Relaxed structures: La2Ni3P4

In La2Ni3P4, one Ni atom in 12 (site 3 of 3) was replaced by Mn or Co. All runs used one cell of 36 atoms, in which the atoms and the lattice relaxed.

Mn substituting for Ni (site 3 of 3) in La2Ni3P4 (P-4m2), 1 in 12, spin-polarized, relaxed in r2SCAN:
{"group": "I-4m2", "cell": {"a": 8.077, "c": 18.616}, "sites": [["La", "8i", 0, 0.246, 0.8706], ["La", "8i", 0, 0.2515, 0.3679], ["Mn", "2d", 0, 0.5, 0.75], ["Ni", "2a", 0, 0, 0], ["Ni", "2b", 0, 0, 0.5], ["Ni", "2c", 0, 0.5, 0.25], ["Ni", "4e", 0, 0, 0.2499], ["Ni", "4f", 0, 0.5, 0.0003], ["Ni", "8g", 0.2491, 0.2491, 0.5], ["P", "8i", 0, 0.2452, 0.686], ["P", "8i", 0, 0.2497, 0.5585], ["P", "8i", 0, 0.2498, 0.1884], ["P", "8i", 0, 0.2509, 0.0597]]}

Mn substituting for Ni (site 3 of 3) in La2Ni3P4 (P-4m2), 1 in 12, spin-polarized, relaxed in PBEsol:
{"group": "I-4m2", "cell": {"a": 7.973, "c": 18.395}, "sites": [["La", "8i", 0, 0.2482, 0.8693], ["La", "8i", 0, 0.2499, 0.3681], ["Mn", "2d", 0, 0.5, 0.75], ["Ni", "2a", 0, 0, 0], ["Ni", "2b", 0, 0, 0.5], ["Ni", "2c", 0, 0.5, 0.25], ["Ni", "4e", 0, 0, 0.2504], ["Ni", "4f", 0, 0.5, 0.5004], ["Ni", "8g", 0.2499, 0.2499, 0.5], ["P", "8i", 0, 0.2496, 0.5604], ["P", "8i", 0, 0.2504, 0.1894], ["P", "8i", 0, 0.2512, 0.0608], ["P", "8i", 0, 0.2518, 0.6915]]}

Mn substituting for Ni (site 3 of 3) in La2Ni3P4 (P-4m2), 1 in 12, spin-polarized, relaxed in r2SCAN+rVV10:
{"group": "I-4m2", "cell": {"a": 8.052, "c": 18.539}, "sites": [["La", "8i", 0, 0.2463, 0.8705], ["La", "8i", 0, 0.2515, 0.368], ["Mn", "2d", 0, 0.5, 0.75], ["Ni", "2a", 0, 0, 0], ["Ni", "2b", 0, 0, 0.5], ["Ni", "2c", 0, 0.5, 0.25], ["Ni", "4e", 0, 0, 0.25], ["Ni", "4f", 0, 0.5, 0.0002], ["Ni", "8g", 0.2492, 0.2492, 0.5], ["P", "8i", 0, 0.2452, 0.6864], ["P", "8i", 0, 0.2497, 0.5588], ["P", "8i", 0, 0.2499, 0.1886], ["P", "8i", 0, 0.2508, 0.0599]]}

Co substituting for Ni (site 3 of 3) in La2Ni3P4 (P-4m2), 1 in 12, relaxed in r2SCAN:
{"group": "I-4m2", "cell": {"a": 8.053, "c": 18.472}, "sites": [["Co", "2d", 0, 0.5, 0.75], ["La", "8i", 0, 0.2494, 0.3669], ["La", "8i", 0, 0.2498, 0.8674], ["Ni", "2a", 0, 0, 0], ["Ni", "2b", 0, 0, 0.5], ["Ni", "2c", 0, 0.5, 0.25], ["Ni", "4e", 0, 0, 0.2501], ["Ni", "4f", 0, 0.5, 0.5001], ["Ni", "8g", 0.25, 0.25, 0.5], ["P", "8i", 0, 0.2501, 0.5606], ["P", "8i", 0, 0.2503, 0.1888], ["P", "8i", 0, 0.2506, 0.0602], ["P", "8i", 0, 0.2534, 0.691]]}

Co substituting for Ni (site 3 of 3) in La2Ni3P4 (P-4m2), 1 in 12, relaxed in PBEsol:
{"group": "I-4m2", "cell": {"a": 7.967, "c": 18.305}, "sites": [["Co", "2d", 0, 0.5, 0.75], ["La", "8i", 0, 0.2496, 0.3677], ["La", "8i", 0, 0.2498, 0.868], ["Ni", "2a", 0, 0, 0], ["Ni", "2b", 0, 0, 0.5], ["Ni", "2c", 0, 0.5, 0.25], ["Ni", "4e", 0, 0, 0.2501], ["Ni", "4f", 0, 0.5, 0.5003], ["Ni", "8g", 0.2499, 0.2499, 0.5], ["P", "8i", 0, 0.25, 0.5616], ["P", "8i", 0, 0.2502, 0.1896], ["P", "8i", 0, 0.2506, 0.061], ["P", "8i", 0, 0.2532, 0.6916]]}

Co substituting for Ni (site 3 of 3) in La2Ni3P4 (P-4m2), 1 in 12, relaxed in r2SCAN+rVV10:
{"group": "I-4m2", "cell": {"a": 8.029, "c": 18.404}, "sites": [["Co", "2d", 0, 0.5, 0.75], ["La", "8i", 0, 0.2495, 0.3671], ["La", "8i", 0, 0.2498, 0.8676], ["Ni", "2a", 0, 0, 0], ["Ni", "2b", 0, 0, 0.5], ["Ni", "2c", 0, 0.5, 0.25], ["Ni", "4e", 0, 0, 0.2501], ["Ni", "4f", 0, 0.5, 0.5002], ["Ni", "8g", 0.2499, 0.2499, 0.5], ["P", "8i", 0, 0.2501, 0.5608], ["P", "8i", 0, 0.2502, 0.1891], ["P", "8i", 0, 0.2507, 0.0603], ["P", "8i", 0, 0.2533, 0.6912]]}
